Relaxed structures from a DFT study of one Ti atom on free-standing monolayer 1H-MoSe2 with one Se vacancy in the upper face

They can include metastable forms and reference structures, such as a clean host or a free molecule. Learned potentials proposed many of the starting structures, and made any amorphous part.

A slab (Mo27Se53Ti, net moment 2 μB), relaxed in r2SCAN+rVV10:
81
Lattice="14.8664 8.5831 0 -14.8664 8.5831 0 0 0 17" pbc="T T F"
Se -14.848 8.572 6.713
Se -4.933 2.847 6.947
Se -1.629 2.901 6.855
Se 1.667 2.901 6.854
Se -9.858 5.69 6.935
Se 0.019 5.751 6.935
Se -11.502 8.542 6.854
Se 11.539 8.542 6.855
Se -9.896 11.43 6.947
Se 0.019 11.437 6.947
Se -4.972 14.273 6.935
Se -1.68 14.271 6.854
Se 1.717 14.271 6.854
Se -6.574 5.707 6.967
Se -3.286 5.715 6.961
Se 3.323 5.715 6.961
Se 6.611 5.707 6.967
Se -8.236 8.57 6.961
Se -4.937 8.571 6.979
Se -1.637 8.586 6.967
Se 1.675 8.586 6.967
Se 4.974 8.572 6.979
Se 8.273 8.57 6.961
Se -6.599 11.421 6.967
Se -3.289 11.429 6.961
Se 3.326 11.43 6.961
Se 6.636 11.422 6.967
Mo -1.584 0.914 8.424
Mo -13.245 9.497 8.422
Mo 0.019 15.304 8.423
Mo 0.019 3.803 8.539
Mo -11.545 6.665 8.539
Mo -3.285 15.247 8.539
Mo -6.577 3.796 8.621
Mo -3.262 3.779 8.587
Mo 3.299 3.779 8.587
Mo -8.238 6.659 8.614
Mo -4.93 6.658 8.631
Mo -1.63 6.668 8.614
Mo 1.668 6.669 8.614
Mo 4.967 6.659 8.631
Mo 8.275 6.66 8.614
Mo -9.925 9.517 8.587
Mo -6.597 9.522 8.631
Mo -3.284 9.534 8.631
Mo 0.019 9.539 8.621
Mo 3.321 9.535 8.631
Mo 6.635 9.522 8.631
Mo 9.962 9.517 8.587
Mo -8.253 12.379 8.621
Mo -4.942 12.386 8.614
Mo -1.624 12.418 8.587
Mo 1.661 12.419 8.587
Mo 4.979 12.386 8.614
Se -1.557 2.744 10.196
Se 1.595 2.744 10.195
Se -9.919 5.726 10.245
Se 0.019 5.68 10.245
Ti -14.846 8.572 10.237
Se -11.674 8.558 10.196
Se 11.71 8.558 10.196
Se -4.911 14.308 10.245
Se -1.58 14.411 10.195
Se 1.617 14.412 10.196
Se -4.905 2.831 10.256
Se -6.588 5.705 10.281
Se -3.265 5.678 10.267
Se 3.302 5.678 10.268
Se 6.626 5.705 10.281
Se -8.279 8.57 10.267
Se -4.937 8.571 10.287
Se -1.628 8.575 10.281
Se 1.666 8.575 10.281
Se 4.974 8.572 10.287
Se 8.316 8.57 10.268
Se -9.924 11.414 10.256
Se -6.594 11.435 10.281
Se 6.631 11.435 10.281
Se -3.267 11.466 10.268
Se 0.019 11.469 10.256
Se 3.304 11.467 10.267

A slab (Mo27Se53Ti, net moment 2 μB), relaxed in r2SCAN+rVV10:
81
Lattice="14.8664 8.5831 0 -14.8664 8.5831 0 0 0 17" pbc="T T F"
Ti -0.001 1.915 6.187
Se -1.831 2.975 7.277
Se 1.829 2.975 7.277
Se -11.493 8.548 7.337
Se 11.491 8.548 7.337
Se -0.001 16.983 7.279
Se -3.354 5.784 7.444
Se -0.001 5.803 7.39
Se 3.352 5.784 7.445
Se -9.842 11.45 7.445
Se 9.84 11.45 7.445
Se -1.695 14.215 7.367
Se 1.694 14.215 7.368
Se -6.62 5.728 7.486
Se 6.618 5.728 7.486
Se -8.243 8.579 7.472
Se -4.974 8.596 7.496
Se -1.668 8.609 7.47
Se 1.666 8.609 7.47
Se 4.972 8.596 7.497
Se 8.241 8.579 7.472
Se -6.601 11.437 7.49
Se -3.322 11.421 7.477
Se -0.001 11.422 7.464
Se 3.32 11.421 7.477
Se 6.599 11.437 7.49
Se -4.983 14.278 7.452
Se 4.981 14.278 7.452
Mo -1.641 0.958 8.846
Mo 1.638 0.958 8.846
Mo -0.001 3.816 8.936
Mo -0.001 15.197 8.933
Mo -3.289 15.252 9.044
Mo 3.287 15.252 9.044
Mo -3.348 3.839 9.062
Mo 3.346 3.84 9.063
Mo -8.273 6.676 9.133
Mo -4.971 6.686 9.144
Mo -1.66 6.679 9.091
Mo 1.657 6.679 9.091
Mo 4.969 6.686 9.144
Mo 8.271 6.676 9.133
Mo -9.933 9.533 9.082
Mo -3.313 9.536 9.15
Mo -0.001 9.532 9.13
Mo 3.311 9.536 9.15
Mo 9.931 9.533 9.082
Mo -8.248 12.4 9.14
Mo -4.953 12.394 9.139
Mo -1.658 12.39 9.106
Mo 1.656 12.39 9.106
Mo 4.951 12.394 9.139
Mo 8.246 12.4 9.139
Mo -6.622 9.539 9.155
Mo 6.619 9.539 9.155
Se -1.591 2.776 10.586
Se 1.589 2.776 10.586
Se -11.726 8.6 10.65
Se 11.724 8.6 10.65
Se -0.001 5.65 10.686
Se -1.599 14.38 10.702
Se 1.597 14.38 10.702
Se -4.928 2.848 10.758
Se 4.926 2.848 10.758
Se -6.624 5.725 10.802
Se -3.292 5.7 10.765
Se 3.29 5.7 10.765
Se 6.622 5.725 10.802
Se -8.317 8.589 10.784
Se -4.967 8.584 10.813
Se -1.648 8.56 10.784
Se 1.646 8.56 10.784
Se 4.965 8.584 10.813
Se 8.314 8.59 10.784
Se -6.607 11.452 10.809
Se -3.29 11.459 10.797
Se -0.001 11.456 10.774
Se 3.288 11.459 10.797
Se 6.605 11.452 10.809
Se -4.905 14.33 10.762
Se 4.904 14.33 10.762

A slab (Mo27Se53Ti, net moment 2 μB), relaxed in r2SCAN+rVV10:
81
Lattice="14.8664 8.5831 0 -14.8664 8.5831 0 0 0 17" pbc="T T F"
Ti 1.69 0.977 6.014
Se -1.7 2.901 7.55
Se 1.643 2.959 7.545
Se -11.482 8.526 7.544
Se 14.806 8.549 7.485
Se 1.662 14.244 7.55
Se 4.978 2.874 7.616
Se 9.906 5.719 7.64
Se -0.025 5.77 7.628
Se 3.315 5.753 7.643
Se -8.227 8.578 7.643
Se 11.527 8.592 7.577
Se -0.005 11.427 7.647
Se 9.893 11.449 7.647
Se -1.661 14.27 7.578
Se 4.984 14.26 7.628
Se -6.603 5.719 7.662
Se -3.322 5.744 7.652
Se 6.612 5.731 7.66
Se -4.952 8.589 7.673
Se -1.664 8.601 7.665
Se 1.651 8.589 7.662
Se 4.962 8.584 7.673
Se 8.254 8.581 7.657
Se -6.598 11.444 7.66
Se -3.308 11.441 7.657
Se 3.313 11.418 7.652
Se 6.616 11.426 7.665
Mo 1.62 0.936 9.107
Mo -1.624 0.976 9.145
Mo 0.035 15.273 9.145
Mo -0.047 3.812 9.229
Mo 3.277 15.22 9.228
Mo -3.303 3.812 9.281
Mo 3.306 3.806 9.256
Mo 6.603 3.812 9.302
Mo -8.27 6.674 9.301
Mo -4.961 6.679 9.326
Mo -1.664 6.686 9.309
Mo 1.644 6.668 9.301
Mo 4.956 6.672 9.321
Mo 8.269 6.676 9.312
Mo 11.588 6.691 9.254
Mo -9.918 9.544 9.256
Mo -6.611 9.54 9.321
Mo -3.306 9.549 9.33
Mo -0.003 9.538 9.32
Mo 3.303 9.531 9.326
Mo 6.616 9.529 9.33
Mo 9.925 9.536 9.29
Mo -4.951 12.407 9.312
Mo -1.645 12.411 9.291
Mo 1.65 12.401 9.281
Mo 4.958 12.383 9.309
Mo 8.258 12.395 9.319
Se 1.581 2.758 10.846
Se -11.688 8.573 10.845
Se -1.611 2.781 10.899
Se 4.922 2.842 10.934
Se -0.014 5.682 10.936
Se 9.955 5.748 10.948
Se 11.685 8.6 10.89
Se 4.914 14.314 10.935
Se -1.576 14.404 10.889
Se 1.603 14.381 10.899
Se -4.934 2.852 10.957
Se -6.623 5.725 10.975
Se -3.3 5.702 10.966
Se 3.287 5.682 10.952
Se 6.614 5.714 10.971
Se -8.303 8.589 10.951
Se -4.962 8.589 10.986
Se -1.654 8.585 10.982
Se 1.646 8.569 10.975
Se 4.957 8.575 10.986
Se 8.295 8.581 10.973
Se 6.608 11.442 10.982
Se -6.611 11.455 10.971
Se -3.288 11.478 10.974
Se 0.002 11.468 10.957
Se 3.288 11.458 10.966

A slab (Mo27Se53Ti, net moment 2 μB), relaxed in r2SCAN+rVV10:
81
Lattice="14.8664 8.5831 0 -14.8664 8.5831 0 0 0 17" pbc="T T F"
Ti -13.321 7.691 6.094
Se -0.175 0.1 7.411
Se 1.655 2.915 7.437
Se -11.425 8.588 7.4
Se 1.716 14.184 7.4
Se -1.698 14.274 7.437
Se -1.714 2.938 7.477
Se 4.987 2.893 7.534
Se -9.836 5.678 7.516
Se 9.88 5.717 7.545
Se -0.012 5.75 7.545
Se 11.465 8.597 7.477
Se -0.013 11.4 7.534
Se -4.975 2.872 7.576
Se -6.581 5.719 7.582
Se -3.316 5.745 7.577
Se 3.308 5.731 7.559
Se 6.604 5.728 7.577
Se -8.194 8.582 7.551
Se -4.939 8.587 7.59
Se -1.659 8.582 7.577
Se 1.656 8.572 7.572
Se 4.959 8.565 7.59
Se 8.232 8.582 7.577
Se -6.597 11.445 7.572
Se -3.31 11.435 7.559
Se 3.337 11.387 7.55
Se 6.623 11.422 7.582
Mo -13.224 9.508 8.965
Mo 0.019 15.28 8.965
Mo -1.717 0.991 9.06
Mo -0.015 3.799 9.143
Mo -11.531 6.657 9.098
Mo 11.568 6.695 9.143
Mo -6.61 3.815 9.243
Mo -3.308 3.825 9.215
Mo 3.29 3.789 9.171
Mo 6.611 3.816 9.222
Mo -8.251 6.675 9.211
Mo -1.654 6.677 9.231
Mo 1.647 6.663 9.219
Mo 4.949 6.659 9.241
Mo 8.257 6.676 9.231
Mo -9.888 9.545 9.157
Mo -6.594 9.543 9.236
Mo -3.293 9.549 9.241
Mo 0 9.532 9.222
Mo 3.304 9.521 9.236
Mo 9.899 9.534 9.214
Mo -4.947 12.407 9.219
Mo -1.637 12.421 9.171
Mo 1.655 12.373 9.156
Mo 4.96 12.39 9.21
Mo -4.95 6.685 9.251
Mo 6.602 9.526 9.251
Se 1.588 2.712 10.749
Se -11.667 8.574 10.718
Se -1.555 14.433 10.749
Se 1.607 14.399 10.718
Se -1.614 2.789 10.817
Se -9.948 5.743 10.832
Se 11.644 8.585 10.817
Se -9.938 11.418 10.844
Se 0.009 11.479 10.843
Se -4.943 2.853 10.884
Se -6.617 5.73 10.896
Se -3.292 5.711 10.897
Se 0 5.669 10.853
Se 3.28 5.666 10.87
Se 6.61 5.711 10.895
Se 9.956 5.747 10.853
Se -8.289 8.594 10.864
Se -4.947 8.599 10.906
Se -1.641 8.585 10.894
Se 1.644 8.568 10.887
Se 4.945 8.566 10.905
Se 8.274 8.577 10.897
Se 6.594 11.447 10.896
Se -6.598 11.458 10.888
Se -3.267 11.491 10.87
Se 3.278 11.464 10.863

A slab (Mo27Se53Ti, net moment 2 μB), relaxed in r2SCAN+rVV10:
81
Lattice="14.8664 8.5831 0 -14.8664 8.5831 0 0 0 17" pbc="T T F"
Se 1.751 3.613 6.33
Se -1.728 2.884 6.92
Se -0.068 5.946 7.009
Se -0.068 16.971 6.985
Se 9.901 5.721 7.148
Se -3.348 5.772 7.103
Se 6.626 5.764 7.148
Se 3.392 5.919 7.083
Se 11.538 8.571 7.053
Se -9.843 11.425 7.066
Se 9.872 11.449 7.118
Se -1.716 14.19 7.063
Se -6.64 5.729 7.181
Se -8.296 8.566 7.175
Se -4.985 8.592 7.161
Se 4.98 8.646 7.191
Se 8.258 8.596 7.161
Se -1.684 8.659 7.151
Se 1.662 8.674 7.159
Se -6.604 11.444 7.153
Se -3.342 11.425 7.161
Se -0.004 11.447 7.195
Se 3.309 11.448 7.223
Se 6.606 11.444 7.197
Se 1.693 14.212 7.183
Se 4.961 14.269 7.199
Se -11.714 8.578 7.354
Ti 1.312 1.737 7.621
Mo -0.066 3.934 8.493
Mo -1.595 0.963 8.573
Mo 3.327 3.882 8.559
Mo -3.293 3.82 8.707
Mo 1.639 6.719 8.735
Mo -0.078 15.127 8.731
Mo -6.597 3.814 8.828
Mo 6.597 3.837 8.778
Mo -4.969 6.682 8.81
Mo -1.685 6.728 8.762
Mo 4.985 6.729 8.821
Mo 8.274 6.693 8.815
Mo -6.63 9.537 8.819
Mo -3.339 9.545 8.831
Mo -0.018 9.548 8.836
Mo 9.952 9.539 8.773
Mo -9.907 9.585 8.826
Mo -4.966 12.403 8.818
Mo -1.699 12.367 8.823
Mo -3.265 15.264 8.756
Mo -8.285 6.669 8.86
Mo 3.316 9.548 8.864
Mo 6.638 9.546 8.856
Mo 1.64 12.375 8.877
Mo 4.975 12.384 8.88
Mo 3.365 15.167 8.91
Mo -13.504 8.563 9.276
Se 1.562 2.624 9.939
Se -1.539 2.843 10.253
Se -0.004 5.673 10.333
Se -4.881 2.861 10.427
Se 4.86 2.941 10.375
Se -3.284 5.692 10.416
Se 3.267 5.669 10.356
Se 9.948 5.756 10.448
Se 11.744 8.625 10.355
Se -6.592 5.723 10.489
Se 6.619 5.727 10.467
Se -8.277 8.618 10.488
Se -4.983 8.577 10.483
Se -1.677 8.573 10.476
Se 1.637 8.552 10.473
Se 4.977 8.587 10.518
Se 8.335 8.592 10.478
Se -3.345 11.442 10.499
Se -0.041 11.431 10.509
Se 3.299 11.437 10.54
Se 6.654 11.436 10.521
Se -6.642 11.464 10.462
Se -1.672 14.313 10.462
Se 1.582 14.351 10.513
Se 4.996 14.254 10.567
Se -11.452 8.498 10.67

A slab (Mo27Se53Ti, net moment 2 μB), relaxed in r2SCAN+rVV10:
81
Lattice="14.8664 8.5831 0 -14.8664 8.5831 0 0 0 17" pbc="T T F"
Se 2.471 3.318 6.053
Ti 0.856 2.273 7.257
Se -0.082 17.096 7.362
Se -1.676 2.825 7.499
Se 11.533 8.576 7.546
Se -6.617 5.716 7.623
Se -3.308 5.72 7.622
Se 0.003 5.668 7.62
Se 6.617 5.726 7.608
Se 3.31 5.793 7.575
Se -8.261 8.568 7.597
Se -4.956 8.57 7.635
Se -1.654 8.563 7.636
Se 1.64 8.594 7.617
Se 4.949 8.591 7.627
Se 8.247 8.581 7.621
Se -11.675 8.666 7.611
Se -9.828 11.415 7.558
Se -6.591 11.429 7.618
Se -3.302 11.425 7.631
Se -0.01 11.428 7.628
Se 3.285 11.443 7.626
Se 6.589 11.439 7.625
Se 9.888 11.439 7.611
Se -4.961 14.287 7.61
Se -1.642 14.267 7.573
Se 1.625 14.287 7.574
Se 4.935 14.311 7.6
Mo 3.228 3.743 9.059
Mo 13.259 9.469 9.13
Mo -3.296 3.783 9.248
Mo 1.644 6.664 9.245
Mo -9.932 9.536 9.224
Mo -3.276 15.263 9.223
Mo -0.009 15.347 9.165
Mo 3.259 15.28 9.232
Mo -0.055 3.747 9.282
Mo -1.649 6.647 9.287
Mo -8.282 6.675 9.267
Mo -4.96 6.656 9.286
Mo 4.962 6.667 9.269
Mo 8.265 6.673 9.275
Mo -13.427 9.368 9.291
Mo -6.622 9.524 9.278
Mo -3.304 9.526 9.294
Mo -0.006 9.528 9.291
Mo 3.29 9.536 9.285
Mo 6.602 9.533 9.287
Mo 9.925 9.529 9.257
Mo -8.249 12.398 9.261
Mo -4.951 12.389 9.282
Mo -1.648 12.398 9.277
Mo 1.627 12.411 9.274
Mo 4.935 12.406 9.274
Mo 8.246 12.39 9.276
Se 1.608 2.75 10.824
Se 4.86 2.877 10.822
Se 3.276 5.597 10.824
Se -1.639 2.72 10.888
Se -6.631 5.717 10.933
Se -3.296 5.671 10.93
Se 0.02 5.684 10.929
Se 6.606 5.71 10.932
Se -11.643 8.589 10.89
Se -8.307 8.588 10.919
Se -4.969 8.568 10.942
Se -1.654 8.559 10.947
Se 1.65 8.551 10.934
Se 4.943 8.563 10.939
Se 8.28 8.58 10.932
Se 11.67 8.572 10.866
Se -6.622 11.437 10.934
Se -0.006 11.448 10.944
Se 6.589 11.447 10.937
Se 9.921 11.433 10.917
Se -3.298 11.45 10.946
Se 3.282 11.461 10.936
Se -4.921 14.318 10.913
Se 4.906 14.327 10.91
Se -1.597 14.393 10.882
Se 1.582 14.409 10.881
